Relaxed surfaces of LaRu2Si2 (I4/mmm)

Miller indices refer to the conventional cell with roughly a = 4.2 Å, c = 9.8 Å. A slab's termination, or an adsorbate's site, needn't be the most stable one. Unless it was free, the lattice is the bulk crystal's, which may come from another functional.

A (001) slab (6 La, 12 Ru and 12 Si atoms), relaxed in PBEsol:
30
Lattice="5.9351 0 0 0 5.9351 0 0 0 30.426" pbc="T T F"
La 0 0 8.186
Si 2.968 0 9.218
Si 0 2.968 9.218
Ru 1.504 1.504 10.296
Ru 4.431 1.504 10.296
Ru 1.504 4.432 10.296
Ru 4.431 4.432 10.296
Si 0 0 11.398
Si 2.968 2.968 11.446
La 2.968 0 12.737
La 0 2.968 12.737
Si 0 0 14.101
Si 2.968 2.968 14.118
Ru 1.483 1.484 15.213
Ru 4.452 1.484 15.213
Ru 1.483 4.451 15.213
Ru 4.452 4.451 15.213
Si 2.968 0 16.308
Si 0 2.968 16.325
La 0 0 17.689
La 2.968 2.968 17.689
Si 2.968 0 18.98
Si 0 2.968 19.028
Ru 1.504 1.464 20.13
Ru 4.431 1.464 20.13
Ru 1.504 4.471 20.13
Ru 4.431 4.471 20.13
Si 0 0 21.208
Si 2.968 2.968 21.208
La 0 2.968 22.24

A (001) slab (3 La, 6 Ru and 6 Si atoms), relaxed in PBEsol with the first 5 atoms held:
15
Lattice="4.1968 0 0 0 4.1968 0 0 0 29.0676" pbc="T T F"
Si 2.098 2.098 12.749
Ru 2.098 0 13.855
Ru 0 2.098 13.855
Si 0 0 14.961
La 2.098 2.098 16.319
Si 0 0 7.966
Ru 2.098 0 8.945
Ru 0 2.098 8.945
Si 2.098 2.098 10.014
La 0 0 11.361
Si 0 0 17.654
Ru 2.098 0 18.808
Ru 0 2.098 18.808
Si 2.098 2.098 19.967
La 0 0 20.973

A (105) slab (12 La, 24 Ru and 24 Si atoms), relaxed in PBEsol:
60
Lattice="8.3935 0 0 -2.0984 11.5919 0 0 0 26.3463" pbc="T T F"
La 0 0.23 8.135
Si 2.134 2.602 8.256
Si 6.26 2.601 8.255
Ru 2.098 4.908 8.479
Ru 6.296 4.908 8.477
Ru 0 3.021 9.194
Ru 4.197 3.011 9.261
Si -0.001 5.413 9.37
Si 4.197 5.374 9.405
La 2.111 7.78 9.684
La 6.282 7.772 9.716
Si 0.015 10.258 9.926
Si 4.182 10.261 9.927
Ru 2.102 1.046 10.032
Ru 6.291 1.048 10.033
Ru 6.296 10.723 10.915
Ru 2.098 10.754 10.907
Si 0 1.523 11.062
Si 4.196 1.512 11.071
La 2.096 3.984 11.359
La 6.298 3.981 11.361
Si 0.003 6.471 11.731
Si 4.193 6.469 11.741
Ru -0.008 8.84 11.819
Ru 4.206 8.843 11.824
Ru 6.296 6.948 12.723
Ru 2.097 6.959 12.718
Si 2.096 9.34 12.81
Si 6.298 9.323 12.852
La 2.098 0.195 13.174
La 6.296 0.198 13.173
Si 4.199 2.645 13.536
Si -0.003 2.662 13.494
Ru -0.001 5.037 13.624
Ru 4.198 5.026 13.628
Ru 2.089 3.141 14.523
Ru 6.303 3.144 14.528
Si 2.102 5.515 14.605
Si 6.292 5.513 14.615
La -0.003 8.004 14.985
La 4.199 8.001 14.987
Si 2.099 10.472 15.276
Si 6.295 10.461 15.284
Ru 4.197 1.231 15.439
Ru -0.001 1.261 15.432
Ru 0.004 10.937 16.313
Ru 4.193 10.939 16.314
Si 2.114 1.724 16.42
Si 6.28 1.726 16.421
La 0.013 4.213 16.63
La 4.184 4.204 16.663
Si 2.098 6.611 16.941
Si 6.296 6.572 16.976
Ru 2.098 8.974 17.085
Ru 6.296 8.964 17.152
Ru -0.001 7.077 17.87
Ru 4.197 7.077 17.868
Si 0.035 9.383 18.091
Si 4.162 9.383 18.09
La 0 0.162 18.212
